Relaxed structures: P63/mmc Co(0001) on R-3m CuCrO2(1-102)

10 cells of Co(0001) on 3 of CuCrO2(1-102), with [5-4-10] along [02-21]; the film is strained by +2.4% and −1.5% in the plane and −0.5% along its normal. The learned potential PET-MAD placed the film on the substrate, for up to three pairs of terminations. DFT then relaxed up to 6 Å on each side of the interface, with the rest of the substrate held and the rest of the film rigid, and the same atoms of each slab alone.

The interface (Co60Cr24Cu24O48), relaxed in r2SCAN+rVV10:
156
Lattice="2.9692 5.962 0 -5.9385 5.962 0 0 0 43.2" pbc="T T F"
O -2.967 3.904 6.655
O 0.002 3.904 6.655
O -2.967 9.866 6.655
Cr -1.483 2.896 7.244
Cu -2.968 5.671 7.225
Cu 0.001 5.671 7.225
Cr -4.452 8.858 7.244
Cr -1.483 8.858 7.244
Cu -2.968 11.633 7.225
O -0.001 1.534 7.619
O -2.971 7.496 7.619
O -0.001 7.496 7.619
O -1.484 3.154 9.161
O 1.485 3.154 9.161
O -1.484 9.116 9.161
Cr -0.001 1.928 9.602
Cr -2.97 7.89 9.602
Cr -0.001 7.89 9.602
Cu -4.453 4.929 9.654
Cu -1.483 4.929 9.654
Cu 1.486 4.929 9.654
O -4.455 6.702 10.135
O -1.486 6.702 10.135
O 1.484 6.702 10.135
O 0 2.414 11.546
O -2.969 8.376 11.546
O 0 8.376 11.546
Cu -2.969 4.18 12.061
Cu 0 4.18 12.061
Cr -4.454 7.161 12.061
Cr -1.485 7.161 12.061
Cr 1.485 7.161 12.061
Cu -2.969 10.142 12.061
O -2.969 5.946 12.575
O 0 5.946 12.575
O -2.969 11.908 12.575
O -1.485 1.718 13.978
O -4.454 7.679 13.978
O -1.485 7.679 13.978
Cr 0 0.502 14.492
Cu -1.485 3.483 14.492
Cu 1.485 3.483 14.492
Cr -2.969 6.465 14.492
Cr 0 6.465 14.492
Cu -1.485 9.445 14.492
O -4.454 5.25 15.007
O -1.485 5.25 15.007
O 1.485 5.25 15.007
O 0 1.021 16.41
O -2.969 6.983 16.41
O 0 6.983 16.41
Cu 0 2.787 16.924
Cr -4.454 5.768 16.924
Cr -1.485 5.768 16.924
Cr 1.485 5.768 16.924
Cu -2.969 8.749 16.924
Cu 0 8.749 16.924
O -2.969 4.553 17.439
O 0 4.553 17.439
O -2.969 10.515 17.439
O -4.454 6.286 18.841
O -1.485 6.286 18.841
O 1.485 6.286 18.841
Cu -1.485 2.09 19.356
Cr -2.969 5.071 19.356
Cr 0 5.071 19.356
Cu -4.454 8.052 19.356
Cu -1.485 8.052 19.356
Cr -2.969 11.033 19.356
O -1.483 3.857 19.861
O 1.484 3.857 19.859
O -1.486 9.819 19.858
O -2.965 5.574 21.273
O -0.003 5.569 21.273
O -2.974 11.539 21.271
Cu -0.001 1.383 21.771
Cr -1.48 4.348 21.785
Cr 1.48 4.352 21.781
Cu -2.969 7.341 21.773
Cu -0.002 7.342 21.753
Cr -1.488 10.325 21.77
O -2.978 3.148 22.26
O 0.011 3.138 22.303
O -2.972 9.107 22.279
O -1.48 4.842 23.693
O 1.471 4.825 23.692
O -4.454 4.874 23.681
Cr -2.976 3.625 24.187
Cu -1.528 6.601 24.215
Cu 1.436 6.576 24.185
Cr -2.948 9.618 24.204
Cr -0.012 3.623 24.275
Cu -4.4 6.611 24.294
O -1.528 2.394 24.534
O -1.476 8.393 24.567
O -4.414 8.4 24.793
Co -1.786 2.246 26.496
Co -1.283 8.743 26.521
Co 0.558 1.629 26.576
Co -4.802 5.169 26.57
Co 1.742 5.756 26.632
Co -0.605 6.354 26.645
Co -2.999 6.921 26.638
Co -3.715 9.358 26.626
Co -2.405 4.622 26.65
Co -0.081 4.06 26.769
Co 0.12 0.247 28.527
Co -2.865 3.207 28.499
Co -3.468 5.604 28.546
Co 0.713 6.821 28.534
Co -1.673 7.417 28.526
Co -4.057 7.988 28.54
Co -2.264 9.779 28.506
Co -0.503 2.607 28.553
Co 1.315 4.431 28.604
Co -1.094 5.04 28.615
Co 0.584 1.557 30.591
Co -1.798 2.162 30.595
Co -0.016 3.94 30.595
Co -2.401 4.531 30.593
Co -4.777 5.134 30.589
Co 1.766 5.744 30.596
Co -0.602 6.337 30.597
Co -2.977 6.919 30.588
Co -1.205 8.72 30.582
Co -3.573 9.306 30.594
Co -0.446 2.595 32.549
Co -2.821 3.191 32.549
Co 1.336 4.383 32.549
Co -1.039 4.98 32.549
Co -3.415 5.576 32.549
Co -5.79 6.172 32.549
Co 0.742 6.768 32.549
Co -1.633 7.364 32.549
Co -4.009 7.961 32.549
Co -2.227 9.749 32.549
Co 0.544 1.601 34.541
Co -1.831 2.197 34.541
Co -0.05 3.986 34.541
Co -2.425 4.582 34.541
Co -4.8 5.178 34.541
Co 1.732 5.775 34.541
Co -0.643 6.371 34.541
Co -3.019 6.967 34.541
Co -1.237 8.756 34.541
Co -3.613 9.352 34.541
Co -0.446 2.595 36.533
Co -2.821 3.191 36.533
Co 1.336 4.383 36.533
Co -1.039 4.98 36.533
Co -3.415 5.576 36.533
Co -5.79 6.172 36.533
Co 0.742 6.768 36.533
Co -1.633 7.364 36.533
Co -4.009 7.961 36.533
Co -2.227 9.749 36.533

The strained slab of P63/mmc Co(0001) alone (Co60), relaxed in r2SCAN+rVV10:
60
Lattice="2.9692 5.962 0 -5.9385 5.962 0 0 0 23.04" pbc="T T F"
Co 0.555 1.414 6.589
Co -1.821 2.01 6.589
Co -0.039 3.799 6.589
Co -2.414 4.395 6.589
Co -4.79 4.991 6.589
Co 1.743 5.587 6.589
Co -0.633 6.184 6.589
Co -3.008 6.78 6.589
Co -1.227 8.568 6.589
Co -3.602 9.165 6.589
Co -0.459 2.438 8.505
Co -2.835 3.034 8.505
Co 1.322 4.226 8.505
Co -1.053 4.823 8.505
Co -3.428 5.419 8.505
Co -5.804 6.015 8.505
Co 0.728 6.611 8.505
Co -1.647 7.207 8.505
Co -4.022 7.804 8.505
Co -2.241 9.592 8.505
Co 0.572 1.392 10.558
Co -1.803 1.988 10.558
Co -0.022 3.777 10.558
Co -2.397 4.373 10.558
Co -4.773 4.969 10.558
Co 1.76 5.565 10.558
Co -0.616 6.161 10.558
Co -2.991 6.758 10.558
Co -1.21 8.546 10.558
Co -3.585 9.142 10.558
Co -0.443 2.418 12.516
Co -2.818 3.014 12.516
Co 1.339 4.207 12.516
Co -1.037 4.803 12.516
Co -3.412 5.399 12.516
Co -5.788 5.995 12.516
Co 0.745 6.592 12.516
Co -1.631 7.188 12.516
Co -4.006 7.784 12.516
Co -2.225 9.573 12.516
Co 0.547 1.425 14.508
Co -1.829 2.021 14.508
Co -0.047 3.809 14.508
Co -2.422 4.406 14.508
Co -4.798 5.002 14.508
Co 1.734 5.598 14.508
Co -0.641 6.194 14.508
Co -3.016 6.79 14.508
Co -1.235 8.579 14.508
Co -3.61 9.175 14.508
Co -0.443 2.418 16.5
Co -2.818 3.014 16.5
Co 1.339 4.207 16.5
Co -1.037 4.803 16.5
Co -3.412 5.399 16.5
Co -5.788 5.995 16.5
Co 0.745 6.592 16.5
Co -1.631 7.188 16.5
Co -4.006 7.784 16.5
Co -2.225 9.573 16.5
